Relaxed structures: Fm-3m ScS(100) on P63/mmc Tm(10-10)

3 cells of ScS(100) on 2 of Tm(10-10), with [011] along [1-210]; the film is strained by −0.5% and −3.6% in the plane and +0.7% along its normal. The learned potential PET-MAD placed the film on the substrate, for up to three pairs of terminations. DFT then relaxed up to 6 Å on each side of the interface, with the rest of the substrate held and the rest of the film rigid, and the same atoms of each slab alone.

The interface (15 S, 15 Sc and 16 Tm atoms), relaxed in r2SCAN+rVV10:
46
Lattice="3.5479 0 0 0 10.9828 0 0 0 38.4" pbc="T T F"
Tm 1.762 4.117 7.375
Tm 1.762 9.609 7.375
Tm 3.536 1.368 8.53
Tm 3.536 6.859 8.53
Tm 3.542 4.117 10.506
Tm 3.542 9.608 10.506
Tm 1.769 1.37 11.613
Tm 1.769 6.862 11.613
Tm 1.77 4.113 13.621
Tm 1.77 9.604 13.734
Tm 3.544 1.307 14.721
Tm 3.544 6.917 14.722
Tm 3.545 4.11 16.493
Tm 3.545 9.6 16.931
Tm 1.771 1.521 17.71
Tm 1.771 6.697 17.712
S 1.772 9.595 19.089
Sc 3.546 4.105 20.04
S 1.772 2.169 20.289
S 1.772 6.04 20.289
Sc 3.546 0.262 20.391
Sc 3.546 7.947 20.392
Sc 1.772 2.202 22.836
S 3.546 4.104 22.806
Sc 1.772 6.004 22.836
S 3.546 0.427 22.934
S 3.546 7.78 22.934
Sc 1.772 9.595 22.943
Sc 3.546 0.443 25.495
S 1.772 2.273 25.495
Sc 3.546 4.104 25.495
S 1.772 5.934 25.495
Sc 3.546 7.765 25.495
S 1.772 9.595 25.495
S 3.545 0.436 28.045
S 3.545 4.097 28.045
S 3.545 7.758 28.045
Sc 1.773 2.267 28.15
Sc 1.773 5.928 28.15
Sc 1.773 9.589 28.15
Sc 3.546 0.436 30.512
Sc 3.546 4.097 30.512
Sc 3.546 7.758 30.512
S 1.772 2.267 30.857
S 1.772 5.927 30.857
S 1.772 9.588 30.857

The slab of P63/mmc Tm(10-10) alone (16 Tm atoms), relaxed in r2SCAN+rVV10:
16
Lattice="3.5479 0 0 0 10.9828 0 0 0 24" pbc="T T F"
Tm 1.762 4.117 6.677
Tm 1.762 9.609 6.677
Tm 3.536 1.368 7.832
Tm 3.536 6.859 7.832
Tm 3.542 4.117 9.808
Tm 3.542 9.608 9.808
Tm 1.769 1.37 10.915
Tm 1.769 6.862 10.915
Tm 1.768 4.116 12.951
Tm 1.769 9.607 12.952
Tm 3.543 1.37 14.06
Tm 3.543 6.862 14.06
Tm 3.543 4.116 15.881
Tm 3.543 9.608 15.883
Tm 1.769 1.372 16.976
Tm 1.769 6.862 16.977

The strained slab of Fm-3m ScS(100) alone (15 S and 15 Sc atoms), relaxed in r2SCAN+rVV10:
30
Lattice="3.5479 0 0 0 10.9828 0 0 0 24" pbc="T T F"
S 1.774 2.269 6.596
S 1.774 5.93 6.596
S 1.774 9.591 6.596
Sc 3.547 0.439 6.979
Sc 3.547 4.1 6.979
Sc 3.547 7.761 6.979
Sc 1.774 2.27 9.31
Sc 1.774 5.931 9.31
Sc 1.774 9.592 9.31
S 0 0.44 9.455
S 0 4.101 9.455
S 0 7.762 9.455
Sc 3.547 0.443 12.004
S 1.773 2.273 12.004
Sc 3.547 4.104 12.004
S 1.773 5.934 12.004
Sc 3.547 7.765 12.004
S 1.773 9.595 12.004
S 3.546 0.436 14.553
S 3.546 4.097 14.553
S 3.546 7.758 14.553
Sc 1.774 2.267 14.658
Sc 1.774 5.928 14.658
Sc 1.774 9.589 14.658
Sc 3.547 0.436 17.021
Sc 3.547 4.097 17.021
Sc 3.547 7.758 17.021
S 1.773 2.267 17.365
S 1.773 5.927 17.365
S 1.773 9.588 17.365
